Relaxed structures from a DFT study of an adlayer of CHC on Co(0001)

They can include metastable forms and reference structures, such as a clean host or a free molecule. Learned potentials proposed many of the starting structures, and made any amorphous part.

A slab (C16Co64H8, net moment 89.1 μB), relaxed in rev-vdW-DF2 with the first 32 atoms held:
88
Lattice="9.913 0 0 -4.9565 8.5849 0 0 0 22.5" pbc="T T F"
Co 0 1.431 6
Co 2.478 1.431 6
Co 4.957 1.431 6
Co 7.435 1.431 6
Co -1.239 3.577 6
Co 1.239 3.577 6
Co 3.717 3.577 6
Co 6.196 3.577 6
Co -2.478 5.723 6
Co 0 5.723 6
Co 2.478 5.723 6
Co 4.957 5.723 6
Co -3.717 7.87 6
Co -1.239 7.87 6
Co 1.239 7.87 6
Co 3.717 7.87 6
Co 1.239 0.715 8.001
Co 3.717 0.715 8.001
Co 6.196 0.715 8.001
Co 8.674 0.715 8.001
Co 0 2.862 8.001
Co 2.478 2.862 8.001
Co 4.957 2.862 8.001
Co 7.435 2.862 8.001
Co -1.239 5.008 8.001
Co 1.239 5.008 8.001
Co 3.717 5.008 8.001
Co 6.196 5.008 8.001
Co -2.478 7.154 8.001
Co 0 7.154 8.001
Co 2.478 7.154 8.001
Co 4.957 7.154 8.001
Co 2.544 1.406 9.926
Co -3.714 7.857 9.929
Co -0.05 1.429 9.953
Co -1.25 3.605 9.992
Co 1.253 3.632 9.993
Co 3.754 3.552 9.956
Co -2.527 5.738 10.032
Co 0.018 5.727 10.023
Co 4.949 5.699 9.986
Co -1.256 7.863 10.041
Co 4.976 1.415 10.071
Co 7.44 1.443 10.054
Co 6.2 3.586 10.105
Co 2.451 5.742 10.066
Co 1.243 7.861 10.051
Co 3.675 7.903 10.056
Co 1.271 0.817 11.745
Co 2.476 2.753 11.837
Co 0.074 2.823 11.854
Co 4.954 7.193 11.901
Co 3.628 4.886 11.957
Co -1.25 5.137 11.984
Co -0.023 7.172 12.038
Co 6.197 0.619 12.09
Co 3.742 0.716 12.09
Co 5.098 2.735 12.147
Co 7.507 2.947 12.14
Co 6.083 5.002 12.208
Co -2.502 7.292 12.165
Co 8.833 0.725 12.338
Co 2.601 7.145 12.285
Co 1.257 4.749 12.624
C 3.698 3.304 13.094
C -1.021 3.68 13.107
C 4.712 5.784 13.133
C -3.85 8.165 13.082
C 7.476 1.423 13.259
C -2.598 5.664 13.278
C 1.191 6.368 13.311
C 0.451 0.693 13.549
C 6.363 2.165 13.578
C -1.542 6.402 13.624
C 3.983 6.848 13.603
C 1.192 7.691 13.589
C 2.791 4.141 13.671
C 0.172 3.662 13.751
C 3.638 0.744 13.936
H 0.621 1.267 14.46
H -1.037 6.682 14.544
H 1.109 8.234 14.533
H 5.978 2.432 14.568
H 4.009 7.361 14.569
H 0.489 3.221 14.698
H 2.791 4.473 14.718
C 3.575 0.784 15.166
H 3.497 0.806 16.234

A slab (C16Co64H8, net moment 91.3 μB), relaxed in rev-vdW-DF2 with the first 32 atoms held:
88
Lattice="9.913 0 0 -4.9565 8.5849 0 0 0 22.5" pbc="T T F"
Co 0 1.431 6
Co 2.478 1.431 6
Co 4.957 1.431 6
Co 7.435 1.431 6
Co -1.239 3.577 6
Co 1.239 3.577 6
Co 3.717 3.577 6
Co 6.196 3.577 6
Co -2.478 5.723 6
Co 0 5.723 6
Co 2.478 5.723 6
Co 4.957 5.723 6
Co -3.717 7.87 6
Co -1.239 7.87 6
Co 1.239 7.87 6
Co 3.717 7.87 6
Co 1.239 0.715 8.001
Co 3.717 0.715 8.001
Co 6.196 0.715 8.001
Co 8.674 0.715 8.001
Co 0 2.862 8.001
Co 2.478 2.862 8.001
Co 4.957 2.862 8.001
Co 7.435 2.862 8.001
Co -1.239 5.008 8.001
Co 1.239 5.008 8.001
Co 3.717 5.008 8.001
Co 6.196 5.008 8.001
Co -2.478 7.154 8.001
Co 0 7.154 8.001
Co 2.478 7.154 8.001
Co 4.957 7.154 8.001
Co 2.458 5.668 9.925
Co 1.233 7.875 9.946
Co 2.469 1.447 9.992
Co 4.973 1.425 9.988
Co -0.041 1.466 10.035
Co 3.717 3.52 9.999
Co -1.214 3.599 10.032
Co 6.17 3.577 9.989
Co 4.949 5.728 10.023
Co -1.237 7.831 9.996
Co -3.71 7.856 10.002
Co 3.784 7.938 10.03
Co 7.434 1.409 10.055
Co 1.258 3.592 10.059
Co -2.465 5.735 10.052
Co 0.029 5.702 10.094
Co 2.53 7.076 11.768
Co 3.649 0.636 11.863
Co 1.193 0.77 11.911
Co 7.448 2.904 11.922
Co 3.547 4.904 11.88
Co 6.197 5.008 11.943
Co 0.011 7.18 12.026
Co 6.225 0.675 12.118
Co 4.999 2.974 12.09
Co 4.887 7.045 12.147
Co 2.561 2.725 12.203
Co 0.119 2.998 12.185
Co -1.299 5.016 12.169
Co -2.455 7.167 12.189
Co 8.625 0.506 12.709
C 4.86 1.346 13.029
C 8.627 2.166 13.203
C 3.603 6.262 13.186
C 1.544 7.654 13.198
C -3.726 7.991 13.167
Co 1.31 5.629 13.314
C 1.337 3.849 13.424
C 3.868 2.145 13.531
C -1.306 3.494 13.503
C -0.445 6.12 13.529
C 1.339 2.521 13.646
C 5.745 3.942 13.56
C -1.786 6.266 13.723
C 7.067 0.174 13.814
C 4.992 8.167 13.82
C 3.007 5.563 14.16
H 1.234 1.861 14.506
H -1.28 3.914 14.514
H 3.723 2.424 14.581
H -2.386 6.038 14.609
H 6.864 0.623 14.791
C 5.893 4.145 14.777
H 4.743 7.889 14.852
H 3.414 4.97 14.977
H 6.074 4.344 15.815

A slab (C16Co64H8, net moment 88.1 μB), relaxed in rev-vdW-DF2 with the first 32 atoms held:
88
Lattice="9.913 0 0 -4.9565 8.5849 0 0 0 22.5" pbc="T T F"
Co 0 1.431 6
Co 2.478 1.431 6
Co 4.957 1.431 6
Co 7.435 1.431 6
Co -1.239 3.577 6
Co 1.239 3.577 6
Co 3.717 3.577 6
Co 6.196 3.577 6
Co -2.478 5.723 6
Co 0 5.723 6
Co 2.478 5.723 6
Co 4.957 5.723 6
Co -3.717 7.87 6
Co -1.239 7.87 6
Co 1.239 7.87 6
Co 3.717 7.87 6
Co 1.239 0.715 8.001
Co 3.717 0.715 8.001
Co 6.196 0.715 8.001
Co 8.674 0.715 8.001
Co 0 2.862 8.001
Co 2.478 2.862 8.001
Co 4.957 2.862 8.001
Co 7.435 2.862 8.001
Co -1.239 5.008 8.001
Co 1.239 5.008 8.001
Co 3.717 5.008 8.001
Co 6.196 5.008 8.001
Co -2.478 7.154 8.001
Co 0 7.154 8.001
Co 2.478 7.154 8.001
Co 4.957 7.154 8.001
Co 2.548 1.428 9.892
Co -3.716 7.846 9.945
Co -0.023 1.409 9.969
Co 4.966 1.437 10.043
Co 7.408 1.478 10.011
Co -1.219 3.579 10.008
Co 3.756 3.575 9.964
Co -2.503 5.709 9.993
Co 0.027 5.72 10.032
Co 4.935 5.756 10.046
Co 1.266 7.831 10.015
Co -1.198 7.877 9.996
Co 3.699 7.872 10.05
Co 1.226 3.606 10.069
Co 6.188 3.614 10.107
Co 2.453 5.715 10.079
Co 1.454 0.683 11.759
Co 2.527 2.723 11.845
Co -2.442 7.226 11.907
Co 6.077 0.542 11.977
Co 8.471 0.745 12.049
Co 3.619 4.885 12
Co -1.206 5.085 11.981
Co 3.749 0.69 12.096
Co 0.096 2.659 12.053
Co 7.493 3.02 12.118
Co -0.033 7.117 12.113
Co 4.992 7.424 12.1
Co 5.095 2.741 12.186
Co 6.061 5.076 12.197
Co 2.591 7.111 12.279
Co 1.253 4.651 12.754
C 0.105 1.042 12.993
C 7.204 1.468 13.137
C 3.704 3.323 13.136
C -1.014 3.696 13.143
C 4.694 5.861 13.13
C -2.569 5.798 13.165
C 1.217 6.301 13.369
C -1.447 6.454 13.515
C -4.114 8.575 13.466
C 6.351 2.431 13.625
C 1.21 7.63 13.603
C 3.964 6.9 13.654
C 2.821 4.148 13.763
C 3.674 0.755 13.933
C 0.147 3.554 13.855
H -3.609 8.312 14.396
H -1.038 6.692 14.498
H 1.124 8.24 14.503
H 6.201 2.817 14.636
H 3.898 7.343 14.65
H 0.383 3.08 14.81
H 2.89 4.504 14.8
C 3.634 0.805 15.164
H 3.589 0.872 16.232

A slab (C16Co64H8, net moment 91.1 μB), relaxed in rev-vdW-DF2 with the first 32 atoms held:
88
Lattice="9.913 0 0 -4.9565 8.5849 0 0 0 22.5" pbc="T T F"
Co 0 1.431 6
Co 2.478 1.431 6
Co 4.957 1.431 6
Co 7.435 1.431 6
Co -1.239 3.577 6
Co 1.239 3.577 6
Co 3.717 3.577 6
Co 6.196 3.577 6
Co -2.478 5.723 6
Co 0 5.723 6
Co 2.478 5.723 6
Co 4.957 5.723 6
Co -3.717 7.87 6
Co -1.239 7.87 6
Co 1.239 7.87 6
Co 3.717 7.87 6
Co 1.239 0.715 8.001
Co 3.717 0.715 8.001
Co 6.196 0.715 8.001
Co 8.674 0.715 8.001
Co 0 2.862 8.001
Co 2.478 2.862 8.001
Co 4.957 2.862 8.001
Co 7.435 2.862 8.001
Co -1.239 5.008 8.001
Co 1.239 5.008 8.001
Co 3.717 5.008 8.001
Co 6.196 5.008 8.001
Co -2.478 7.154 8.001
Co 0 7.154 8.001
Co 2.478 7.154 8.001
Co 4.957 7.154 8.001
Co 2.497 1.437 9.995
Co 4.936 1.429 10.006
Co 0.023 1.452 9.954
Co 7.433 1.45 9.957
Co -1.265 3.546 9.974
Co 6.19 3.543 9.991
Co 1.255 3.573 10.05
Co 0.032 5.705 9.982
Co 4.954 5.734 10.025
Co -2.449 5.756 9.97
Co 1.271 7.839 10.033
Co -1.266 7.869 10.044
Co 3.706 7.852 10.013
Co 3.702 3.577 10.064
Co 2.497 5.748 10.079
Co -3.682 7.839 10.089
Co 1.161 0.76 11.937
Co 6.243 0.755 11.876
Co 8.657 0.815 11.866
Co -0.036 2.879 11.939
Co -1.221 4.931 11.894
Co 6.33 4.963 11.862
Co 4.974 2.849 11.965
Co -0.084 7.081 11.991
Co 3.77 0.663 12.124
Co 1.199 4.987 12.105
Co 3.76 4.974 12.138
Co 4.94 7.251 12.132
Co 2.462 2.891 12.151
Co 7.425 2.861 12.195
Co -2.643 7.257 12.746
Co 2.25 7.264 12.864
C 5.162 5.614 13.076
C 0.177 8.527 13.142
C 2.389 1.385 13.188
C -1.309 6.26 13.245
C 3.688 8.138 13.265
C -0.12 0.26 13.43
C 2.478 5.585 13.398
C -0.139 5.622 13.475
C -1.259 2.909 13.58
C 6.195 2.953 13.555
C 2.576 4.231 13.597
C 2.833 0.251 13.832
C 5.883 6.52 13.81
C 1.29 8.521 13.904
H 0.314 0.603 14.371
H 0.259 5.343 14.455
C 5.457 2.963 14.554
H 2.666 3.735 14.571
C -0.697 2.912 14.688
H 3.267 0.127 14.83
H 6.561 0.506 14.776
H 5.706 6.806 14.855
H 4.839 2.987 15.429
H -0.184 2.946 15.628
